Relaxed structures from a DFT study of interstitial N at the 30° Shockley partial in Si (Fd-3m)

They can include metastable forms and reference structures, such as a clean host or a free molecule. Learned potentials proposed many of the starting structures, and made any amorphous part.

The defect in the dipole's cell (NSi576, net moment 1 μB), relaxed in r2SCAN:
577
Lattice="20.5541 -18.8822 0.9265 19.5229 18.8822 -0.7957 0 0 15.3992" pbc="T T T"
Si 11.989 9.037 -0.338
Si 27.563 9.825 -0.26
Si 16.495 5.89 -0.165
Si 25.378 6.669 -0.171
Si 18.704 9.024 -0.153
Si 25.359 9.018 -0.185
Si 14.228 9.819 -0.226
Si 14.255 12.188 -0.216
Si 21.013 2.739 -0.052
Si 16.545 3.534 -0.095
Si 23.221 3.529 -0.071
Si 23.168 5.881 -0.127
Si 18.721 6.667 -0.133
Si 20.927 9.806 -0.143
Si 20.938 12.163 -0.118
Si 23.157 12.949 -0.138
Si 16.501 12.95 -0.136
Si 16.561 15.308 -0.065
Si 23.193 15.306 -0.075
Si 18.802 16.104 -0.036
Si 12.376 -0.411 0.135
Si 14.547 0.39 0.061
Si 21.112 0.384 0.057
Si 25.758 -2.749 0.239
Si 12.42 -2.779 0.262
Si 10.286 -6.037 0.437
Si 10.282 -3.728 0.434
Si 30.372 -3.377 0.374
N 33.017 -0.884 0.38
Si 30.342 -5.789 0.468
Si 32.694 -2.635 0.52
Si 8.045 -6.726 0.555
Si 5.876 -2.771 0.666
Si 5.951 -0.39 0.844
Si 3.787 0.411 0.934
Si 39.545 -0.41 1.066
Si 37.351 0.391 1.11
Si 4.063 2.767 1.159
Si 6.331 3.535 1.236
Si 6.377 5.901 1.31
Si 33.103 3.556 1.476
Si 33.127 5.909 1.491
Si 8.626 6.66 1.505
Si 28.696 6.716 1.62
Si 28.684 9.054 1.635
Si 10.876 9.867 1.553
Si 9.184 -0.624 1.712
Si 10.947 2.696 1.672
Si 30.88 2.887 1.708
Si 13.132 5.884 1.665
Si 26.501 5.894 1.744
Si 15.362 6.673 1.742
Si 15.352 9.037 1.713
Si 24.251 9.799 1.748
Si 13.169 3.519 1.751
Si 26.543 3.541 1.801
Si 19.838 5.88 1.801
Si 22.056 6.663 1.797
Si 22.035 9.016 1.779
Si 17.587 9.81 1.768
Si 24.253 12.148 1.769
Si 17.605 12.169 1.793
Si 19.835 12.953 1.814
Si 24.471 0.388 1.94
Si 17.674 2.743 1.853
Si 24.344 2.742 1.855
Si 19.892 3.525 1.861
Si 19.887 15.311 1.884
Si 22.113 16.108 1.873
Si 15.592 -0.402 2.034
Si 22.266 -0.403 1.971
Si 28.76 -0.384 1.981
Si 32.655 -0.387 1.995
Si 11.243 0.369 2.031
Si 17.796 0.39 1.996
Si 17.957 -16.123 2.104
Si 20.183 -15.323 2.079
Si 20.174 -3.54 2.104
Si 15.722 -2.756 2.122
Si 22.392 -2.756 2.108
Si 20.235 -12.966 2.151
Si 15.811 -12.176 2.21
Si 22.466 -12.179 2.162
Si 15.815 -9.823 2.231
Si 22.484 -9.819 2.19
Si 18.031 -9.035 2.191
Si 24.718 -9.038 2.233
Si 18.011 -6.68 2.175
Si 24.71 -6.676 2.209
Si 13.568 -5.909 2.241
Si 20.228 -5.895 2.162
Si 13.525 -3.556 2.188
Si 26.92 -3.522 2.197
Si 26.943 -5.884 2.281
Si 9.169 -2.884 2.325
Si 29.153 -2.696 2.261
Si 29.203 -9.836 2.384
Si 11.386 -9.071 2.353
Si 11.374 -6.732 2.371
Si 31.453 -6.624 2.428
Si 6.94 -5.956 2.498
Si 6.96 -3.617 2.541
Si 30.718 0.687 2.5
Si 33.685 -5.814 2.589
Si 33.702 -3.397 2.597
Si 7.256 0.368 2.691
Si 35.996 -2.747 2.779
Si 2.719 -0.406 2.852
Si 0.529 0.4 2.906
Si 36.3 -0.405 3.047
Si 7.476 2.71 3.143
Si 34.216 0.549 3.35
Si 34.218 2.884 3.402
Si 32.024 6.705 3.437
Si 9.746 3.439 3.526
Si 9.751 5.833 3.463
Si 11.989 9.046 3.505
Si 29.771 3.741 3.593
Si 29.775 6.045 3.568
Si 11.985 6.661 3.559
Si 14.22 9.849 3.609
Si 27.579 9.811 3.587
Si 14.235 12.231 3.61
Si 14.313 2.736 3.717
Si 27.64 2.769 3.736
Si 16.49 5.885 3.682
Si 23.178 5.881 3.719
Si 18.717 6.664 3.716
Si 25.388 6.674 3.675
Si 18.704 9.022 3.694
Si 25.365 9.023 3.663
Si 20.928 9.807 3.705
Si 20.945 12.164 3.727
Si 16.488 12.969 3.71
Si 23.167 12.951 3.708
Si 21.021 2.739 3.795
Si 16.539 3.526 3.756
Si 23.228 3.527 3.776
Si 16.536 15.33 3.781
Si 23.216 15.309 3.768
Si 18.783 16.11 3.818
Si 18.95 -0.399 3.911
Si 25.488 -0.4 3.93
Si 14.435 0.386 3.941
Si 21.153 0.386 3.893
Si 27.649 0.4 3.88
Si 21.273 -16.115 3.996
Si 23.516 -15.319 4.017
Si 16.845 -3.543 4.046
Si 19.053 -2.753 4.019
Si 12.223 -0.43 4.041
Si 16.912 -15.276 4.064
Si 23.574 -12.96 4.09
Si 16.93 -12.931 4.121
Si 19.147 -12.157 4.087
Si 19.149 -9.805 4.113
Si 21.372 -9.028 4.112
Si 21.351 -6.673 4.095
Si 16.899 -5.896 4.101
Si 23.576 -5.896 4.119
Si 23.528 -3.541 4.053
Si 12.414 -2.776 4.119
Si 25.749 -2.745 4.087
Si 25.816 -12.183 4.152
Si 12.506 -9.843 4.249
Si 25.844 -9.814 4.172
Si 14.71 -9.035 4.166
Si 14.69 -6.685 4.154
Si 28.096 -6.647 4.233
Si 28.084 -9.029 4.283
Si 10.244 -5.918 4.292
Si 30.334 -5.816 4.323
Si 10.225 -3.557 4.296
Si 30.351 -3.422 4.258
Si 8.044 -6.725 4.405
Si 5.919 -2.791 4.507
Si 32.63 -2.662 4.581
Si 6.134 -0.429 4.629
Si 3.928 0.393 4.737
Si 30.879 0.675 4.882
Si 39.509 -0.407 4.956
Si 37.323 0.403 5.023
Si 4.082 2.757 4.997
Si 32.956 -0.35 5.115
Si 6.345 3.522 5.069
Si 6.383 5.891 5.151
Si 33.12 3.673 5.332
Si 30.914 2.934 5.445
Si 33.131 5.994 5.363
Si 8.629 6.651 5.35
Si 10.872 9.852 5.406
Si 10.919 2.682 5.535
Si 13.122 5.874 5.514
Si 28.684 6.737 5.528
Si 15.347 9.038 5.545
Si 28.681 9.069 5.515
Si 13.154 3.505 5.603
Si 19.842 5.879 5.646
Si 26.491 5.903 5.603
Si 15.354 6.671 5.584
Si 22.058 6.662 5.641
Si 22.036 9.014 5.625
Si 17.585 9.809 5.61
Si 24.251 9.797 5.596
Si 24.25 12.145 5.621
Si 17.606 12.169 5.628
Si 28.932 -0.351 5.744
Si 17.679 2.742 5.697
Si 24.333 2.746 5.715
Si 19.895 3.525 5.708
Si 26.529 3.551 5.654
Si 19.839 12.952 5.657
Si 19.894 15.309 5.72
Si 22.124 16.107 5.71
Si 15.627 -0.402 5.838
Si 17.823 0.39 5.816
Si 24.416 0.392 5.846
Si 20.188 -15.315 5.94
Si 22.227 -0.403 5.857
Si 17.962 -16.109 5.97
Si 20.237 -12.957 6.006
Si 22.466 -12.171 6.017
Si 22.486 -9.812 6.042
Si 18.039 -9.021 6.044
Si 18.012 -6.67 6.031
Si 20.229 -5.89 6.015
Si 13.531 -3.559 6.037
Si 20.173 -3.537 5.957
Si 26.913 -3.509 6.049
Si 15.728 -2.757 5.964
Si 22.389 -2.755 5.96
Si 11.088 0.349 5.98
Si 15.828 -12.142 6.063
Si 15.823 -9.798 6.086
Si 24.72 -9.031 6.085
Si 24.713 -6.668 6.059
Si 13.574 -5.912 6.084
Si 26.947 -5.876 6.129
Si 29.148 -2.686 6.115
Si 29.2 -9.847 6.234
Si 11.385 -9.071 6.18
Si 11.377 -6.734 6.173
Si 31.444 -6.647 6.286
Si 9.146 -2.877 6.303
Si 6.936 -5.96 6.352
Si 6.945 -3.623 6.418
Si 33.688 -5.88 6.473
Si 33.722 -3.509 6.526
Si 35.988 -2.757 6.645
Si 2.789 -0.406 6.649
Si 7.094 0.394 6.643
Si 0.6 0.399 6.716
Si 36.153 -0.394 6.923
Si 9.143 -0.623 6.956
Si 7.446 2.725 7.014
Si 33.949 0.442 7.089
Si 34.162 2.801 7.213
Si 9.742 5.832 7.317
Si 32.018 6.742 7.307
Si 9.729 3.444 7.383
Si 29.828 3.587 7.432
Si 29.815 5.938 7.417
Si 11.98 6.652 7.411
Si 11.989 9.031 7.355
Si 27.563 9.83 7.445
Si 16.495 5.888 7.524
Si 25.376 6.674 7.531
Si 18.705 9.021 7.538
Si 25.358 9.022 7.516
Si 14.231 9.809 7.462
Si 14.259 12.175 7.465
Si 14.326 2.737 7.562
Si 21.01 2.74 7.649
Si 27.646 2.775 7.576
Si 16.545 3.532 7.6
Si 23.217 3.532 7.631
Si 23.166 5.884 7.573
Si 18.722 6.665 7.561
Si 20.929 9.804 7.552
Si 20.94 12.16 7.575
Si 23.16 12.948 7.558
Si 16.501 12.95 7.554
Si 16.563 15.31 7.619
Si 23.198 15.304 7.619
Si 25.606 -0.394 7.744
Si 27.809 0.426 7.669
Si 18.805 16.104 7.66
Si 21.294 -16.115 7.841
Si 12.377 -0.413 7.833
Si 18.903 -0.399 7.777
Si 14.548 0.389 7.759
Si 21.104 0.386 7.761
Si 16.866 -15.31 7.915
Si 23.532 -15.322 7.859
Si 23.581 -12.963 7.935
Si 19.132 -12.171 7.94
Si 21.352 -6.674 7.946
Si 16.837 -3.537 7.9
Si 23.526 -3.536 7.903
Si 19.045 -2.751 7.871
Si 25.75 -2.745 7.938
Si 16.909 -12.954 7.974
Si 25.822 -12.192 7.997
Si 19.144 -9.815 7.964
Si 25.843 -9.823 8.02
Si 14.705 -9.03 8.023
Si 21.368 -9.031 7.964
Si 14.681 -6.681 8.011
Si 16.891 -5.891 7.955
Si 23.577 -5.893 7.969
Si 12.421 -2.781 7.962
Si 12.487 -9.802 8.113
Si 28.081 -9.038 8.132
Si 28.085 -6.658 8.084
Si 10.289 -6.041 8.139
Si 10.284 -3.731 8.135
Si 30.324 -3.442 8.115
Si 30.32 -5.834 8.175
Si 8.046 -6.723 8.257
Si 5.881 -2.773 8.362
Si 32.598 -2.711 8.461
Si 5.958 -0.393 8.541
Si 3.797 0.41 8.632
Si 39.563 -0.411 8.754
Si 37.374 0.394 8.802
Si 4.063 2.764 8.86
Si 6.331 3.53 8.937
Si 32.805 -0.378 8.975
Si 6.373 5.895 9.011
Si 33.11 3.618 9.174
Si 33.128 5.953 9.203
Si 8.623 6.648 9.205
Si 28.689 6.731 9.337
Si 28.681 9.066 9.347
Si 10.872 9.838 9.254
Si 9.186 -0.626 9.412
Si 10.946 2.694 9.371
Si 30.9 2.884 9.379
Si 13.169 3.517 9.45
Si 13.132 5.88 9.363
Si 26.496 5.902 9.448
Si 15.366 6.66 9.434
Si 15.36 9.018 9.398
Si 24.249 9.8 9.449
Si 26.535 3.55 9.503
Si 19.836 5.881 9.5
Si 22.053 6.665 9.497
Si 22.033 9.017 9.478
Si 17.591 9.801 9.459
Si 24.252 12.149 9.468
Si 17.614 12.158 9.477
Si 19.841 12.948 9.508
Si 24.458 0.393 9.648
Si 17.672 2.745 9.552
Si 24.339 2.747 9.557
Si 19.89 3.527 9.562
Si 19.901 15.305 9.572
Si 22.122 16.105 9.567
Si 15.59 -0.4 9.736
Si 22.257 -0.401 9.677
Si 28.818 -0.376 9.655
Si 11.245 0.368 9.73
Si 17.793 0.392 9.698
Si 17.966 -16.12 9.805
Si 20.19 -15.321 9.781
Si 20.172 -3.537 9.805
Si 15.723 -2.755 9.824
Si 22.388 -2.754 9.808
Si 20.238 -12.964 9.852
Si 15.819 -12.159 9.916
Si 22.467 -12.179 9.864
Si 15.819 -9.81 9.936
Si 22.483 -9.82 9.891
Si 18.035 -9.028 9.893
Si 24.715 -9.041 9.934
Si 18.012 -6.675 9.877
Si 24.704 -6.679 9.91
Si 13.569 -5.907 9.946
Si 20.229 -5.892 9.863
Si 13.525 -3.554 9.89
Si 26.894 -3.527 9.901
Si 26.934 -5.891 9.982
Si 9.169 -2.886 10.024
Si 29.118 -2.708 9.972
Si 30.88 0.618 9.962
Si 29.196 -9.852 10.085
Si 11.385 -9.067 10.071
Si 11.374 -6.729 10.081
Si 31.447 -6.663 10.13
Si 6.94 -5.955 10.2
Si 6.96 -3.617 10.241
Si 33.702 -5.922 10.306
Si 33.753 -3.562 10.342
Si 7.257 0.365 10.393
Si 36.018 -2.788 10.477
Si 2.727 -0.408 10.547
Si 0.54 0.396 10.596
Si 36.3 -0.436 10.708
Si 34.142 0.379 10.776
Si 7.475 2.706 10.844
Si 34.195 2.75 11.037
Si 9.745 3.434 11.227
Si 9.749 5.825 11.164
Si 32.031 6.689 11.162
Si 11.99 9.029 11.208
Si 29.787 3.71 11.274
Si 29.784 6.019 11.265
Si 11.984 6.649 11.261
Si 14.236 9.791 11.309
Si 27.575 9.815 11.296
Si 14.267 12.149 11.308
Si 14.312 2.738 11.418
Si 27.645 2.769 11.425
Si 16.489 5.885 11.384
Si 23.175 5.883 11.422
Si 18.716 6.665 11.416
Si 25.385 6.677 11.379
Si 18.703 9.022 11.394
Si 25.362 9.026 11.365
Si 20.927 9.806 11.405
Si 20.944 12.163 11.428
Si 16.506 12.933 11.403
Si 23.166 12.951 11.409
Si 21.019 2.741 11.497
Si 16.538 3.527 11.457
Si 23.226 3.529 11.479
Si 16.581 15.288 11.459
Si 23.216 15.309 11.469
Si 18.809 16.099 11.508
Si 18.947 -0.397 11.615
Si 25.515 -0.399 11.614
Si 14.433 0.387 11.642
Si 21.15 0.388 11.599
Si 27.687 0.404 11.551
Si 21.271 -16.119 11.699
Si 23.513 -15.323 11.72
Si 16.844 -3.543 11.748
Si 19.051 -2.752 11.721
Si 12.222 -0.428 11.742
Si 16.878 -15.326 11.756
Si 16.913 -12.969 11.821
Si 23.57 -12.964 11.792
Si 19.132 -12.179 11.787
Si 19.141 -9.821 11.814
Si 21.364 -9.037 11.814
Si 21.346 -6.68 11.797
Si 16.899 -5.897 11.804
Si 23.571 -5.9 11.821
Si 23.517 -3.544 11.754
Si 12.413 -2.775 11.82
Si 25.735 -2.747 11.789
Si 25.813 -12.189 11.853
Si 25.838 -9.822 11.872
Si 14.71 -9.038 11.873
Si 14.689 -6.687 11.858
Si 28.084 -6.666 11.932
Si 30.33 -3.469 11.947
Si 12.509 -9.855 11.965
Si 28.078 -9.044 11.983
Si 10.242 -5.914 11.998
Si 30.322 -5.852 12.017
Si 10.223 -3.554 11.999
Si 8.042 -6.722 12.11
Si 5.918 -2.791 12.208
Si 32.627 -2.781 12.243
Si 6.131 -0.429 12.332
Si 3.923 0.391 12.439
Si 30.939 0.589 12.419
Si 32.993 -0.466 12.606
Si 39.512 -0.416 12.635
Si 37.321 0.379 12.684
Si 4.081 2.755 12.698
Si 6.343 3.52 12.77
Si 6.382 5.889 12.851
Si 33.143 3.53 13.027
Si 30.927 2.837 13.099
Si 33.146 5.889 13.061
Si 8.627 6.647 13.051
Si 10.87 9.842 13.107
Si 10.918 2.682 13.237
Si 13.122 5.873 13.219
Si 28.692 6.718 13.224
Si 28.684 9.055 13.213
Si 13.154 3.504 13.306
Si 26.536 3.547 13.348
Si 19.839 5.881 13.349
Si 26.494 5.899 13.301
Si 15.357 6.663 13.293
Si 22.056 6.664 13.344
Si 15.352 9.027 13.261
Si 22.033 9.016 13.328
Si 17.587 9.804 13.315
Si 24.248 9.798 13.299
Si 24.247 12.146 13.324
Si 17.611 12.163 13.337
Si 28.982 -0.361 13.393
Si 17.678 2.745 13.4
Si 24.339 2.743 13.412
Si 19.894 3.527 13.41
Si 19.841 12.95 13.36
Si 19.897 15.307 13.425
Si 22.124 16.107 13.413
Si 15.626 -0.402 13.54
Si 17.82 0.392 13.519
Si 24.437 0.389 13.536
Si 20.169 -15.327 13.641
Si 22.241 -0.405 13.553
Si 17.939 -16.137 13.668
Si 20.227 -12.97 13.706
Si 22.458 -12.178 13.718
Si 22.481 -9.819 13.742
Si 18.031 -9.037 13.745
Si 18.008 -6.682 13.731
Si 20.225 -5.897 13.716
Si 13.53 -3.559 13.738
Si 20.17 -3.541 13.659
Si 26.908 -3.512 13.741
Si 15.727 -2.756 13.665
Si 22.386 -2.758 13.663
Si 11.086 0.35 13.681
Si 15.818 -12.178 13.763
Si 15.817 -9.825 13.787
Si 24.716 -9.035 13.786
Si 24.711 -6.672 13.76
Si 13.572 -5.912 13.785
Si 26.945 -5.878 13.828
Si 29.142 -2.693 13.795
Si 29.198 -9.853 13.934
Si 11.385 -9.074 13.885
Si 11.377 -6.736 13.875
Si 31.44 -6.659 13.984
Si 9.142 -2.873 14.003
Si 6.932 -5.956 14.055
Si 33.706 -5.963 14.146
Si 6.941 -3.62 14.121
Si 33.795 -3.625 14.12
Si 36.041 -2.813 14.313
Si 7.09 0.396 14.346
Si 2.775 -0.405 14.351
Si 0.579 0.395 14.416
Si 36.214 -0.457 14.584
Si 9.14 -0.621 14.657
Si 33.948 0.111 14.652
Si 7.446 2.726 14.715
Si 34.096 2.562 14.945
Si 9.743 5.835 15.019
Si 32.029 6.698 14.988
Si 9.729 3.446 15.084
Si 29.847 3.53 15.109
Si 29.828 5.894 15.102
Si 11.98 6.656 15.114
Si 27.847 0.422 15.341
Si 14.326 2.737 15.264
Si 27.652 2.765 15.269
Si 25.634 -0.398 15.432
Si 21.286 -16.118 15.54
Si 18.908 -0.4 15.474
Si 16.793 -15.403 15.617
Si 23.527 -15.322 15.558
Si 23.581 -12.962 15.634
Si 19.104 -12.208 15.639
Si 21.347 -6.685 15.645
Si 16.836 -3.541 15.599
Si 23.529 -3.54 15.603
Si 19.044 -2.754 15.571
Si 16.876 -13.021 15.672
Si 25.824 -12.187 15.696
Si 19.13 -9.842 15.664
Si 25.849 -9.815 15.719
Si 14.703 -9.041 15.718
Si 21.357 -9.046 15.664
Si 14.679 -6.69 15.708
Si 16.889 -5.896 15.653
Si 23.575 -5.899 15.669
Si 12.492 -9.834 15.802
Si 28.089 -9.023 15.83
Si 28.103 -6.636 15.78
